Relaxed surfaces of CaNiAs2 (Cmcm)

Miller indices refer to the conventional cell with roughly a = 4.2 Å, b = 16.2 Å, c = 4.5 Å. A slab's termination, or an adsorbate's site, needn't be the most stable one. Unless it was free, the lattice is the bulk crystal's, which may come from another functional.

A (001) slab (12 As, 6 Ca and 6 Ni atoms), relaxed in r2SCAN:
24
Lattice="4.2158 0 0 -2.1079 7.9651 0 0 0 26.1503" pbc="T T F"
As 2.108 3.886 7.451
As 0 7.217 7.509
Ca 0 1.652 7.67
Ni 0 4.906 7.76
As 2.108 0.557 9.584
Ni 2.108 2.887 9.715
Ca 2.108 6.211 9.674
As 0 3.896 9.852
Ni 0 5.045 11.94
As 0 7.361 11.861
Ca 0 1.631 12.033
As 2.108 3.895 11.974
Ca 2.108 6.334 14.117
Ni 2.108 2.921 14.21
As 0 4.07 14.176
As 2.108 0.604 14.289
As 2.108 4.07 16.298
Ni 0 5.078 16.435
Ca 0 1.754 16.476
As 0 7.408 16.566
Ni 2.108 3.059 18.39
Ca 2.108 6.313 18.481
As 2.108 0.748 18.641
As 0 4.079 18.699

A (131) slab (16 As, 8 Ca and 8 Ni atoms), relaxed in r2SCAN:
32
Lattice="6.1314 0 0 -1.7834 9.1939 0 0 0 24.597" pbc="T T F"
Ni 2.127 0.758 8.072
As 0.334 4.621 8.122
As -1.176 8.289 8.244
As 1.944 8.348 8.203
Ca 5.242 1.861 8.308
As 2.164 2.984 8.295
Ca 3.454 5.685 8.578
Ni 0.434 6.708 9.146
Ni 3.446 8.535 10.122
As 3.429 3.238 10.595
Ca 2.193 0.413 10.873
As -1.101 6.945 10.974
As 1.963 6.891 10.979
Ca 0.45 4.133 11.156
As 5.142 1.381 11.29
Ni 3.526 5.236 11.745
Ni 0.488 7.015 12.852
As 0.655 1.676 13.307
Ca 3.564 8.118 13.441
As -1.017 5.307 13.623
As 2.051 5.36 13.618
Ca 3.604 2.645 13.724
As 0.585 9.014 14.002
Ni 0.568 3.717 14.475
Ni 3.58 5.544 15.451
Ca 0.56 6.567 16.019
As 3.633 0.074 16.302
Ca 0.556 1.197 16.289
As 2.07 3.903 16.394
As 5.19 3.963 16.353
Ni 3.67 2.299 16.525
As 3.68 7.631 16.475

A (111) slab (16 As, 8 Ca and 8 Ni atoms), relaxed in r2SCAN:
32
Lattice="6.1314 0 0 1.4493 8.1108 0 0 0 27.0681" pbc="T T F"
As 5.402 4.467 7.847
As 0.768 0.984 8.446
Ca 3.829 2.069 8.729
Ni 0.732 3.159 9.001
Ni 3.909 5.331 9.352
Ca 6.949 6.539 9.496
As 3.849 7.569 9.464
As 2.323 4.041 10.433
As 5.41 4.043 10.584
As 3.737 0.477 11.396
Ca 0.827 1.492 11.653
Ni 3.839 2.763 11.791
Ni 0.864 4.795 12.167
Ca 3.908 6.01 12.493
As 6.93 7.086 12.592
As 5.499 3.432 13.526
As 2.416 3.523 13.542
As 2.434 7.98 14.476
Ca 4.007 0.946 14.575
Ni 0.919 2.161 14.902
Ni 4.076 4.193 15.278
Ca 7.088 5.463 15.415
As 4.178 6.478 15.672
As 2.505 2.912 16.484
As 5.592 2.915 16.635
Ca 0.965 0.416 17.572
As 5.515 7.497 17.604
Ni 4.006 1.625 17.716
Ni 1.051 3.797 18.067
Ca 4.086 4.887 18.339
As 7.147 5.972 18.623
As 2.513 2.488 19.221

A (101) slab (28 As, 14 Ca and 14 Ni atoms), relaxed in r2SCAN:
56
Lattice="6.1314 0 0 0 15.9302 0 0 0 27.2646" pbc="T T F"
As 3.881 11.961 7.875
As 5.347 8.602 9.014
Ca 2.324 9.722 9.134
Ni 5.367 10.837 9.207
Ca 5.462 14.191 9.155
Ni 2.492 13.131 9.274
As 2.271 15.372 9.254
As 2.464 4.03 9.408
As 4.153 0.743 10.154
As 0.762 7.328 10.418
As 0.85 11.954 10.448
Ca 0.968 1.744 10.648
Ni 3.931 2.897 10.75
Ni 0.938 5.103 10.712
Ca 3.989 6.316 10.711
As 3.93 11.928 10.657
As 5.527 3.97 12.023
As 2.268 8.563 11.972
Ni 2.328 10.91 12.031
Ni 5.506 12.977 12.037
Ca 5.504 9.647 12.134
As 5.288 15.293 12.067
As 2.475 4.047 12.155
Ca 2.39 14.261 12.186
As 0.838 0.596 13.505
Ca 4.027 1.672 13.624
Ni 0.899 2.972 13.605
Ca 0.989 6.293 13.64
As 4.047 11.882 13.638
As 0.969 12.013 13.627
Ni 4.117 4.993 13.659
As 4.178 7.369 13.76
As 2.541 3.918 15.11
Ca 2.626 9.634 15.079
Ca 5.644 14.249 15.13
As 5.621 3.995 15.241
As 5.86 8.602 15.198
Ni 5.641 10.918 15.228
Ni 2.688 12.985 15.234
As 2.748 15.332 15.293
Ni 1.085 5.068 16.515
Ca 1.027 1.649 16.554
Ni 4.079 2.862 16.553
Ca 4.048 6.221 16.617
As 1.086 11.967 16.608
As 4.254 0.637 16.847
As 4.166 11.941 16.816
As 0.863 7.222 17.11
As 2.552 3.935 17.856
As 2.745 8.523 18.011
Ni 2.524 10.764 17.99
Ca 5.685 9.704 18.11
Ni 5.781 13.058 18.058
Ca 2.692 14.174 18.131
As 5.8 15.293 18.251
As 1.135 11.934 19.39
